Relaxed structures: amorphous SiO2/HfO2 with an oxide layer of 75% V and 25% Ag

Each slab has the added oxide between SiO2 below and HfO2 above. Learned potentials melted, quenched and relaxed it. DFT then relaxed only its middle, for up to 12 steps.

A slab (Ag2Hf24O112Si24V6), relaxed in r2SCAN:
168
Lattice="10.5 0 0 0 10.5 0 0 0 30" pbc="T T F"
O 4.544 0.043 5.538
O 7.251 0.693 5.454
O 0.292 7.362 5.485
O 1.915 9.595 5.609
O 9.718 9.804 5.57
O 3.735 7.748 5.679
O 5.562 2.706 5.928
O 0.119 4.393 5.902
Si 5.759 1.071 6.091
Si 0.486 8.895 6.054
Si 3.477 9.357 6.06
Si 8.717 0.44 6.186
O 9.642 1.796 6.184
O 4.323 5.068 6.184
Si 0.344 5.976 6.381
Si 3.5 6.407 6.641
Si 5.507 4.121 6.8
Si 10.071 3.192 6.897
O 6.832 5.11 6.931
O 1.92 6.02 6.859
O 9.479 6.137 7.311
O 5.866 0.78 7.687
O 8.721 3.647 7.661
O 0.529 8.757 7.688
O 3.595 9.379 7.688
O 8.28 10.356 7.657
Si 8.234 5.179 7.798
O 0.654 3.058 8.113
O 4.152 6.838 8.068
O 6.113 8.684 8.074
O 5.189 3.599 8.308
Si 6.819 10.139 8.341
Si 4.563 8.34 8.492
O 0.574 0.648 8.684
Si 0.458 9.596 9.06
O 7.98 5.76 9.288
Si 0.617 2.1 9.392
Si 5.265 3.343 9.878
O 9.599 9.375 9.887
O 1.688 9.075 9.978
O 6.825 10.328 9.963
O 4.445 8.311 10.093
O 1.927 2.484 10.211
O 4.382 2.089 10.44
O 9.883 2.274 10.426
O 6.768 2.998 10.426
O 4.864 4.761 10.57
Si 8.477 5.904 10.824
O 9.597 4.784 11.134
Si 2.996 1.912 11.266
O 9.243 7.277 11.293
Si 9.459 8.886 11.415
Si 1.919 9.421 11.545
O 2.546 0.394 11.63
Si 6.765 10.216 11.593
Si 9.733 3.271 11.715
O 7.155 5.818 11.706
Si 4.518 8.101 11.698
Si 5.638 5.269 11.911
Si 6.856 2.707 12.05
O 5.633 9.19 12.14
O 8.222 9.648 12.089
O 2.996 8.427 12.23
O 0.403 9.174 12.188
O 6.468 1.15 12.289
O 4.841 6.633 12.3
O 8.39 2.883 12.51
Ag 0.818 6.626 12.548
O 3.032 2.708 12.649
O 0.48 3.156 12.698
O 5.89 3.851 12.735
O 2.273 5.148 13.163
Si 1.894 3.615 13.398
O 10.146 5.625 14.291
O 1.789 3.221 14.966
Ag 2.517 6.167 15.031
O 5.235 5.686 15.082
O 8.109 7.212 15.118
O 7.697 4.474 15.209
V 9.07 5.684 15.484
O 7.106 9.52 16.055
O 1.723 9.871 16.118
O 9.559 3.892 16.468
V 7.987 8.307 16.5
O 9.667 9.088 16.519
Hf 0.742 2.867 16.598
V 5.191 5.901 16.644
O 6.939 2.058 16.687
V 7.607 3.557 16.728
O 10.308 1.196 16.944
O 3.488 6.527 16.924
O 9.738 6.46 16.916
O 6.372 7.132 17.059
V 0.554 9.886 17.173
O 6.226 4.477 17.27
O 2.628 1.918 17.634
O 1.076 8.402 18.4
O 8.109 8.28 18.521
O 8.212 3.064 18.607
O 0.701 3.26 18.57
O 0.933 0.336 18.833
O 4.741 0.497 18.767
O 4.759 2.899 18.768
O 4.713 8.209 18.85
O 8.193 0.512 18.857
O 4.746 5.707 18.87
O 1.232 5.859 18.861
Hf 9.938 6.907 18.906
Hf 6.505 1.721 19.011
O 8.157 5.795 18.961
Hf 3.015 6.952 18.952
Hf 9.869 1.713 19.147
V 3.392 1.762 19.061
Hf 6.446 7.031 19.187
O 2.864 3.104 20.229
Hf 4.706 4.313 20.313
Hf 8.204 4.339 20.329
Hf 1.125 4.365 20.256
Hf 1.135 9.514 20.299
Hf 4.655 9.591 20.281
Hf 8.192 9.582 20.287
O 2.832 8.412 20.437
O 9.9 8.392 20.392
O 6.497 3.15 20.481
O 2.975 0.496 20.594
O 9.882 3.132 20.639
O 6.503 8.456 20.605
O 6.415 0.471 20.708
O 2.973 5.638 20.711
O 9.97 5.686 20.707
O 9.901 0.43 20.8
O 6.39 5.668 20.796
O 1.181 4.549 22.414
O 4.68 4.547 22.412
O 8.178 4.549 22.415
O 1.182 9.8 22.411
O 4.679 9.796 22.413
O 8.178 9.799 22.41
O 1.181 1.826 22.607
O 4.68 1.823 22.608
O 8.179 1.825 22.606
O 1.179 7.074 22.605
O 4.68 7.071 22.607
O 8.179 7.074 22.606
Hf 2.929 0.708 22.898
Hf 6.429 0.708 22.897
Hf 9.929 0.711 22.894
Hf 2.928 5.958 22.895
Hf 6.428 5.958 22.898
Hf 9.928 5.96 22.898
Hf 1.181 3.294 23.998
Hf 4.68 3.293 23.996
Hf 8.18 3.294 23.998
Hf 1.181 8.544 23.994
Hf 4.68 8.542 23.996
Hf 8.18 8.544 23.994
O 2.93 2.144 24.425
O 6.43 2.144 24.424
O 9.93 2.146 24.422
O 2.93 4.585 24.369
O 6.427 4.585 24.37
O 9.929 4.588 24.371
O 2.929 7.394 24.421
O 6.43 7.394 24.423
O 9.93 7.397 24.422
O 2.929 9.835 24.37
O 6.43 9.835 24.369
O 9.929 9.837 24.364

A slab (Ag2Hf24O112Si24V6), relaxed in r2SCAN:
168
Lattice="10.5 0 0 0 10.5 0 0 0 30" pbc="T T F"
O 6.674 5.241 5.42
O 9.338 4.465 5.561
O 8.583 6.984 5.65
O 5.724 2.921 5.665
O 5.652 0.36 5.794
O 0.932 2.723 5.937
O 3.814 4.537 5.875
O 0.122 8.522 5.892
O 7.84 9.416 5.888
Si 8.158 5.497 6.05
O 5.369 8.294 6.04
O 1.144 0.239 6.135
Si 5.435 4.437 6.119
O 3.397 1.702 6.228
O 3.029 6.829 6.256
Si 9.041 8.372 6.306
Si 5.002 1.686 6.41
Si 0.051 3.935 6.515
Si 6.322 9.556 6.454
Si 1.845 1.586 6.637
O 1.177 5.092 6.737
Si 1.333 9.261 6.739
Si 2.759 5.348 6.838
O 2.973 9.179 6.782
Si 4.019 7.942 6.872
O 5.596 4.886 7.681
O 8.157 5.403 7.677
O 9.838 3.473 7.909
O 8.956 8.503 7.928
O 5.412 1.902 7.956
O 6.14 9.698 8.072
O 1.737 1.59 8.257
O 4.577 7.365 8.309
O 0.969 8.95 8.295
O 3.217 5.222 8.421
Si 8.679 4.283 8.728
Si 4.744 5.787 8.734
Si 9.995 9.21 8.94
O 9.903 0.354 8.99
O 7.448 3.324 9.186
Si 6.212 2.309 9.307
Si 0.748 1.185 9.49
Si 5.767 10.03 9.61
O 4.17 10.229 9.906
O 6.582 0.894 9.986
O 9.168 5.074 10.027
O 0.269 2.477 10.342
O 5.341 3.2 10.315
O 5.219 5.75 10.257
O 1.631 0.217 10.444
O 9.745 8.55 10.401
O 6.259 8.819 10.529
Ag 3.581 7.539 11.046
Si 3.118 0.151 11.111
Si 5.622 4.493 11.258
O 3.51 1.664 11.553
Si 8.799 5.114 11.608
O 7.158 4.805 11.774
Si 0.344 2.849 11.928
Si 9.331 8.198 11.944
O 9.391 6.552 12.121
O 1.794 3.526 12.231
Si 6.283 8.664 12.166
O 9.645 3.896 12.293
O 4.413 4.221 12.31
O 3.063 9.53 12.285
O 7.852 8.502 12.444
Si 3.316 2.987 12.478
O 5.283 7.466 12.617
O 0.179 1.445 12.719
O 10.218 9.235 12.87
O 5.681 9.886 13.021
Si 10.205 0.187 13.623
O 3.516 2.493 13.974
Hf 4.193 8.831 13.963
O 8.726 0.608 14.193
O 3.136 7.1 14.695
O 0.714 0.091 14.904
O 6.302 1.569 14.921
O 5.695 8.074 15.338
O 3.923 10.248 15.289
O 1.842 4.428 15.402
O 0.566 6.805 15.403
Hf 4.265 1.667 15.496
V 7.823 1.322 15.551
V 2.047 6.146 15.623
O 9.816 1.788 16.334
V 0.853 0.84 16.522
O 2.39 1.824 16.478
O 7.288 6.113 16.538
O 7.727 2.922 16.58
O 4.79 3.292 16.623
O 7.608 0.094 16.66
Ag 10.128 8.077 16.714
V 6.08 7.333 16.753
Hf 6.326 4.374 17.224
Hf 1.852 3.686 17.323
O 4.91 6.186 17.291
O 2.384 5.833 17.394
O 0.794 10.069 17.512
Hf 9.236 2.839 18.074
O 0.082 4.394 18.145
O 6.175 8.514 18.066
O 8.74 8.813 18.132
O 0.765 1.994 18.29
V 7.718 10.213 18.552
O 7.865 4.226 18.728
O 6.231 0.797 18.772
O 8.926 0.95 18.946
O 5.363 4.462 19.029
Hf 3.671 5.76 19.068
O 0.489 7.837 19.145
O 2.526 4.018 19.196
O 3.696 7.87 19.293
O 7.383 6.788 20.006
Hf 9.133 7.965 19.956
Hf 0.47 0.862 20.055
Hf 5.662 8.194 20.052
O 7.474 9.455 20.125
Hf 0.747 4.734 20.159
O 2.046 10.258 20.163
Hf 6.777 4.856 20.336
Hf 1.97 8.273 20.289
V 5.89 1.397 20.418
O 2.181 6.153 20.488
O 4.551 2.341 20.591
O 7.069 2.618 20.593
O 10.309 2.861 20.576
O 9.849 6.12 20.702
O 5.013 6.239 20.691
O 9.956 9.719 20.73
O 4.978 9.933 20.737
O 0.775 1.031 22.302
O 6.023 1.022 22.297
O 0.769 4.539 22.298
O 6.017 4.525 22.292
O 0.777 8.045 22.309
O 6.025 8.021 22.3
O 3.494 1.029 22.494
O 8.744 1.029 22.497
O 3.488 4.528 22.485
O 8.741 4.535 22.492
O 3.495 8.031 22.497
O 8.747 8.034 22.504
Hf 4.604 2.779 22.774
Hf 9.854 2.784 22.778
Hf 4.608 6.278 22.775
Hf 9.859 6.284 22.788
Hf 4.61 9.779 22.78
Hf 9.863 9.784 22.792
Hf 2.021 1.032 23.886
Hf 7.27 1.027 23.885
Hf 2.02 4.532 23.882
Hf 7.266 4.528 23.88
Hf 2.026 8.034 23.892
Hf 7.271 8.026 23.888
O 0.72 2.791 24.252
O 3.164 2.783 24.304
O 5.969 2.779 24.251
O 8.411 2.78 24.303
O 0.728 6.288 24.262
O 3.17 6.278 24.303
O 5.973 6.271 24.254
O 8.416 6.276 24.313
O 0.726 9.791 24.273
O 3.17 9.784 24.309
O 5.974 9.775 24.258
O 8.416 9.78 24.315

A slab (Ag2Hf24O112Si24V6), relaxed in r2SCAN:
168
Lattice="10.5 0 0 0 10.5 0 0 0 30" pbc="T T F"
O 4.896 7.964 5.447
O 9.456 5.36 5.451
O 6.75 5.894 5.472
O 4.37 0.25 5.747
O 0.571 7.324 5.747
O 1.628 4.806 5.833
O 2.514 9.02 5.848
O 4.18 5.397 5.905
Si 5.356 6.507 6.066
O 6.089 2.103 6.214
O 3.513 2.834 6.192
Si 0.357 5.767 6.186
Si 4.083 9.208 6.171
O 0.042 10.028 6.201
Si 8.049 5.33 6.277
Si 1.043 8.726 6.407
Si 3.06 4.377 6.505
Si 4.574 1.642 6.565
O 7.927 3.803 6.786
O 8.487 1.21 6.983
Si 7.349 2.369 7.194
Si 9.803 0.37 7.405
O 8.207 6.273 7.598
O 5.62 6.753 7.648
O 0.142 5.611 7.807
O 4.476 9.098 7.752
O 1.114 8.47 8
O 0.369 1.413 8.11
O 2.906 4.525 8.129
O 4.504 1.344 8.17
O 9.441 9.755 8.534
Si 4.758 7.742 8.586
O 6.78 2.412 8.73
Si 9.351 6.058 8.712
O 3.315 7.041 8.752
Si 0.017 8.71 9.158
Si 2.942 5.606 9.337
Si 5.381 1.925 9.377
O 9.634 7.425 9.488
Si 0.494 1.611 9.75
O 0.418 3.199 9.926
O 9.087 5.041 9.914
O 5.557 7.6 10.03
O 4.724 3.176 10.133
O 1.865 0.918 10.327
O 5.6 0.748 10.44
O 4.176 5.513 10.378
O 1.756 5.591 10.441
O 0.834 9.031 10.485
O 9.835 1.001 10.756
Si 9.885 4.031 10.877
Si 5.178 6.485 11.216
Si 1.831 10.051 11.218
O 3.298 9.404 11.421
O 8.682 3.163 11.492
Si 4.735 3.769 11.661
Si 5.961 0.996 12.001
Si 8.95 1.646 11.994
Si 1.871 4.988 11.985
O 5.752 5.099 11.963
O 3.153 3.974 12.146
O 0.346 4.442 12.128
O 7.548 0.898 12.155
O 4.812 7.503 12.428
O 5.358 2.451 12.472
Si 4.3 9.04 12.654
O 1.244 10.22 12.714
O 5.434 10.177 12.76
O 2.023 6.066 13.19
O 9.608 1.696 13.451
O 9.408 8.954 13.578
V 0.382 9.383 13.997
O 3.617 9.109 14.116
Si 1.39 6.361 14.665
O 1.206 7.99 14.717
O 10.4 5.744 14.792
O 0.237 0.12 15.218
Hf 9.158 1.789 15.398
O 7.821 6.418 15.469
O 8.803 3.734 15.828
O 4.476 4.13 15.762
Ag 5.622 6.004 15.809
Ag 7.973 8.795 15.845
V 4.17 9.434 15.78
O 2.285 5.738 15.87
O 4.958 0.416 15.975
O 7.631 0.754 15.968
V 9.098 5.475 15.951
O 5.238 8.225 16.197
V 3.188 4.379 16.718
O 2.7 9.561 16.689
O 2.403 2.897 16.994
O 10.168 1.558 17.115
Hf 0.84 10.22 17.149
O 9.919 8.913 17.243
Hf 6.247 0.941 17.507
O 6.467 2.98 17.524
O 9.539 6.042 17.49
O 6.503 5.728 18.305
O 3.734 4.52 18.408
O 5.642 9.764 18.53
O 4.097 7.3 18.609
V 6.916 4.1 18.714
O 8.044 0.817 18.778
O 1.257 0.932 18.82
O 4.466 1.505 18.764
O 1.431 6.451 18.817
Hf 9.976 7.626 18.896
O 1.291 8.822 18.858
Hf 9.717 2.146 18.997
O 8.03 8.244 19.027
Hf 2.752 2.536 19.119
O 8.548 3.77 19.112
Hf 6.156 7.771 19.177
O 0.747 3.489 19.338
V 2.687 7.66 19.407
O 5.966 3.735 20.087
Hf 4.773 0.106 20.328
Hf 1.126 5.141 20.379
Hf 4.548 5.096 20.353
O 3.064 9.075 20.42
O 9.888 9.183 20.405
Hf 7.983 10.08 20.404
Hf 1.148 10.235 20.451
O 10.072 6.397 20.65
O 2.911 3.883 20.674
O 5.914 6.532 20.747
O 2.846 1.148 20.796
O 9.928 1.192 20.766
O 2.838 6.48 20.806
O 6.24 9.056 20.764
O 6.401 1.081 20.86
O 1.096 0.005 22.475
O 4.606 0.005 22.477
O 8.097 0.003 22.48
O 1.096 5.255 22.476
O 4.603 5.256 22.477
O 8.097 5.252 22.479
O 1.095 2.528 22.668
O 4.598 2.53 22.67
O 8.095 2.528 22.676
O 1.098 7.779 22.667
O 4.6 7.78 22.671
O 8.098 7.778 22.673
Hf 2.848 1.416 22.959
Hf 6.347 1.412 22.964
Hf 9.845 1.413 22.962
Hf 2.849 6.665 22.959
Hf 6.349 6.663 22.963
Hf 9.847 6.664 22.961
Hf 1.097 3.999 24.057
Hf 4.598 3.999 24.06
Hf 8.097 3.999 24.062
Hf 1.099 9.249 24.058
Hf 4.601 9.249 24.06
Hf 8.1 9.248 24.062
O 2.849 0.042 24.428
O 6.348 0.039 24.438
O 9.848 0.041 24.435
O 2.847 5.292 24.429
O 6.347 5.289 24.436
O 9.846 5.291 24.433
O 6.345 2.849 24.49
O 2.846 2.852 24.483
O 9.848 2.851 24.487
O 2.849 8.102 24.485
O 6.349 8.098 24.489
O 9.851 8.101 24.485

A slab (Ag2Hf24O112Si24V6), relaxed in r2SCAN:
168
Lattice="10.5 0 0 0 10.5 0 0 0 29" pbc="T T F"
O 3.771 7.743 5.008
O 9.585 5.311 5.112
O 9.465 2.635 5.235
O 9.933 0.17 5.286
O 1.26 6.575 5.285
O 5.697 9.625 5.289
O 1.648 9.165 5.386
O 7.476 1.032 5.649
Si 2.315 7.725 5.705
O 9.752 8.157 5.665
Si 10.224 6.617 5.85
O 6.062 6.858 5.779
Si 5.131 8.196 5.795
Si 9.016 1.282 6.003
O 4.958 1.707 5.986
Si 9.757 3.975 6.04
Si 0.182 9.459 6.002
Si 6.038 0.501 6.112
O 5.662 4.224 6.354
O 0.708 3.971 6.757
Si 4.71 3.021 6.923
O 3.136 3.356 6.952
Si 5.891 5.716 6.954
O 8.655 4.036 7.229
O 2.402 7.455 7.315
O 9.818 6.382 7.421
O 4.741 8.423 7.366
O 9.345 1.273 7.623
O 0.458 9.829 7.578
O 6.136 0.165 7.671
Si 1.774 3.389 7.822
O 4.539 5.926 7.845
O 7.151 5.95 7.942
Si 8.667 5.42 8.062
Si 3.788 7.325 8.121
O 1.317 1.88 8.253
Si 0.189 0.711 8.412
O 5.104 2.772 8.468
O 1.751 4.234 9.249
Si 6.265 10.426 9.286
O 9.038 4.997 9.557
O 3.542 7.672 9.658
O 7.517 9.45 9.79
O 4.752 10.001 9.797
Si 5.708 2.678 9.923
O 0.085 0.453 9.963
O 6.63 1.356 9.989
O 6.473 4.063 10.293
Si 3.68 9.019 10.562
O 8.82 7.261 10.698
O 4.433 2.508 10.894
Si 1.389 4.295 10.852
O 2.129 9.509 10.873
Si 9.245 5.731 10.968
Si 8.328 8.762 11.073
O 0.581 2.966 11.344
O 0.341 5.507 11.279
Si 0.665 10.186 11.256
O 5.953 6.478 11.536
Si 6.499 4.963 11.645
O 9.771 9.373 11.625
O 2.794 4.384 11.707
O 4.438 8.605 11.915
O 8.119 5.098 12.039
Si 4.03 3.409 12.168
O 7.179 8.68 12.228
Si 5.776 7.841 12.433
O 1.03 0.707 12.474
O 5.419 4.189 12.616
Si 0.475 2.216 12.781
O 3.57 2.296 13.259
O 9.509 1.987 13.444
O 1.23 3.196 13.871
O 5.504 7.577 13.985
O 4.577 10.242 14.353
V 3.904 1.246 14.643
O 10.447 5.695 14.561
Ag 8.132 5.455 14.882
O 4.22 4.747 14.957
V 0.744 4.369 15.144
V 9.202 1.931 15.224
O 7.648 2.131 15.387
O 8.754 7.929 15.414
O 5.125 2.145 15.46
Hf 4.833 8.58 15.594
Ag 0.684 7.804 15.692
O 2.7 0.988 15.768
O 10.007 3.392 15.927
V 5.012 3.847 15.99
O 9.731 0.575 16.136
O 2.879 8.728 16.06
O 6.565 9.689 16.138
O 1.945 4.917 16.197
O 6.549 4.593 16.326
O 6.209 7.211 16.469
V 7.641 8.269 16.547
O 4.138 3.851 17.518
Hf 2.683 10.172 17.529
O 0.804 9.213 17.738
O 4.666 9.178 17.733
O 8.184 9.412 17.927
O 8.07 6.992 17.958
O 1.208 1.181 18.109
O 4.513 1.162 18.064
O 7.97 1.434 18.114
Hf 6.456 5.673 18.099
Hf 6.265 0.134 18.184
Hf 9.87 0.217 18.189
Hf 2.637 5.314 18.217
O 0.835 6.447 18.218
O 4.455 6.381 18.163
O 0.742 4.057 18.265
O 8.485 4.516 18.252
V 9.966 5.1 18.939
O 6.206 3.936 19.253
Hf 4.486 2.642 19.44
O 2.76 9.153 19.388
Hf 7.946 2.812 19.538
Hf 1.003 8.048 19.486
Hf 4.476 7.982 19.48
Hf 1.188 2.552 19.596
O 2.837 3.937 19.645
Hf 8.07 8.16 19.632
O 6.281 9.244 19.671
O 9.821 9.246 19.808
O 9.81 1.518 19.901
O 6.28 1.485 19.986
O 9.708 6.633 20.024
O 2.735 6.693 19.971
O 6.367 6.708 19.951
O 2.845 1.474 20.093
O 9.828 4.05 20.253
O 1.037 2.591 21.662
O 4.543 2.59 21.656
O 8.041 2.592 21.659
O 1.042 7.842 21.672
O 4.544 7.843 21.672
O 8.046 7.845 21.673
O 1.042 0.064 21.859
O 4.542 0.063 21.858
O 8.042 0.064 21.866
O 1.044 5.316 21.86
O 4.543 5.316 21.855
O 8.043 5.319 21.86
Hf 2.792 1.181 22.142
Hf 6.292 1.179 22.144
Hf 9.791 1.182 22.148
Hf 2.794 6.433 22.153
Hf 6.293 6.434 22.152
Hf 9.793 6.434 22.154
Hf 1.042 3.845 23.246
Hf 4.542 3.843 23.241
Hf 8.04 3.843 23.244
Hf 1.042 9.098 23.255
Hf 4.542 9.098 23.256
Hf 8.042 9.096 23.259
O 6.291 2.55 23.613
O 2.793 2.552 23.611
O 9.789 2.551 23.619
O 2.792 7.804 23.626
O 6.294 7.801 23.628
O 9.795 7.804 23.629
O 2.794 4.992 23.674
O 6.29 4.991 23.673
O 9.792 4.992 23.674
O 2.792 10.248 23.677
O 6.289 10.245 23.68
O 9.793 10.247 23.68

A slab (Ag2Hf24O112Si24V6), relaxed in r2SCAN:
168
Lattice="10.5 0 0 0 10.5 0 0 0 30" pbc="T T F"
O 0.125 0.099 5.373
O 0.422 7.996 5.43
O 2.744 9.601 5.579
O 8.546 9.056 5.676
O 8.246 1.367 5.797
Si 1.164 9.407 5.838
O 8.871 6.288 5.94
O 7.656 3.997 5.981
Si 9.131 0.048 6.079
Si 9.46 7.758 6.16
O 4.395 0.877 6.529
O 6.388 6.367 6.516
O 4.925 8.612 6.594
Si 7.702 5.45 6.716
Si 7.792 2.586 6.787
Si 3.871 9.848 6.764
O 3.899 6.18 7.237
O 3.931 3.467 7.341
Si 5.206 7.167 7.277
O 6.352 2.299 7.44
O 1.158 9.436 7.45
Si 4.771 2.083 7.572
O 9.299 10.493 7.709
O 9.624 7.905 7.796
O 8.867 2.793 7.998
Si 3.706 4.853 8.172
O 7.91 5.144 8.321
Si 10.282 9.322 8.256
O 3.472 9.816 8.352
O 5.641 7.363 8.842
O 2.251 5.004 8.871
O 10.251 4.622 8.965
O 4.45 1.598 9.086
Si 8.786 3.986 9.109
O 4.797 4.953 9.399
Si 3.772 0.199 9.674
O 1.634 2.799 9.795
Si 1.106 4.328 9.758
O 0.142 9.27 9.796
Si 5.379 6.345 10.09
O 2.377 0.425 10.437
O 8.505 3.398 10.602
Ag 5.929 2.793 10.669
O 4.901 10.162 10.701
O 6.749 5.9 10.815
O 10.338 1.428 10.989
Si 1.462 1.661 10.963
O 10 7.077 11.141
O 4.375 6.942 11.225
Si 10.078 8.681 11.17
O 0.672 4.784 11.264
O 8.629 9.369 11.381
Si 9.278 2.408 11.762
Si 10.145 5.8 12.135
O 8.077 1.409 12.202
Si 5.113 10.292 12.336
O 1.933 2.16 12.396
Si 6.941 5.585 12.415
O 0.574 9.091 12.38
O 8.565 5.555 12.611
Si 8.126 10.323 12.589
O 4.792 1.361 12.679
O 6.237 4.114 12.692
Si 4.543 7.373 12.829
O 6.605 9.959 12.848
O 4.346 8.999 12.938
O 9.962 3.176 12.99
O 6.045 6.74 13.182
O 0.618 5.905 13.402
V 4.957 3.017 13.53
O 3.477 3.847 13.562
Hf 1.394 3.506 13.771
O 3.367 6.867 13.8
O 9.108 10.016 13.844
Si 0.15 9.455 13.906
O 1.196 0.024 14.452
Hf 1.741 6.775 14.915
O 0.304 8.185 14.877
O 5.398 2.724 15.004
O 1.541 2.33 15.278
O 1.382 4.869 15.468
Si 1.109 0.888 15.829
O 4.74 5.442 16.115
O 9.978 0.919 16.228
O 9.667 6.269 16.426
Ag 9.041 8.594 16.606
O 9.888 3.667 16.673
V 0.306 5.254 16.905
O 1.909 0.22 17.041
O 1.769 6.746 16.995
V 9.18 2.216 17.131
O 7.259 10.002 17.123
O 7.561 2.555 17.214
O 6.883 6.659 17.437
V 5.422 5.771 17.521
O 1.565 2.898 18.012
O 4.644 10.094 18.021
V 6.268 10.173 18.397
O 0.503 5.292 18.635
O 4.41 6.737 18.601
O 5.835 4.419 18.671
O 9.381 1.991 18.846
O 9.049 8.153 18.912
Hf 2.575 10.477 18.906
O 3.714 1.837 18.998
Hf 2.262 6.58 19.001
O 3.077 4.706 19.267
O 8.44 4.981 19.257
O 2.885 8.509 19.334
O 6.519 1.181 19.4
V 2.279 3.038 19.429
Hf 7.489 3.171 19.385
Hf 7.592 6.903 19.369
O 6.417 8.772 19.513
O 0.659 9.954 19.631
O 1.791 1.368 20.255
Hf 4.796 4.942 20.521
Hf 10.081 5.071 20.535
O 0.832 6.853 20.467
Hf 4.638 8.227 20.451
Hf 10.101 8.558 20.526
Hf 10.31 1.403 20.612
Hf 4.883 1.641 20.627
O 0.852 3.484 20.55
O 6.061 6.568 20.672
O 6.146 3.299 20.854
O 4.055 10.229 20.893
O 8.869 3.12 21.02
O 3.524 6.611 21.047
O 3.649 3.216 21.127
O 8.832 6.763 21.09
O 9.069 10.299 21.107
O 4.823 1.471 22.7
O 10.075 1.472 22.711
O 4.823 4.978 22.704
O 10.074 4.975 22.712
O 4.822 8.471 22.701
O 10.076 8.469 22.711
O 2.296 1.471 22.897
O 7.548 1.472 22.901
O 2.294 4.975 22.892
O 7.549 4.973 22.902
O 2.293 8.469 22.898
O 7.547 8.473 22.904
Hf 3.412 3.224 23.179
Hf 8.665 3.222 23.192
Hf 3.414 6.722 23.184
Hf 8.665 6.724 23.195
Hf 3.411 10.22 23.181
Hf 8.663 10.223 23.194
Hf 0.831 1.471 24.292
Hf 6.073 1.471 24.286
Hf 0.831 4.971 24.293
Hf 6.077 4.973 24.289
Hf 0.828 8.47 24.296
Hf 6.073 8.472 24.29
O 1.978 3.224 24.709
O 4.78 3.223 24.654
O 7.222 3.222 24.713
O 10.035 3.222 24.666
O 1.977 6.717 24.716
O 4.779 6.731 24.663
O 7.221 6.721 24.717
O 10.033 6.728 24.672
O 1.978 10.219 24.715
O 4.78 10.224 24.654
O 7.222 10.223 24.717
O 10.036 10.224 24.665
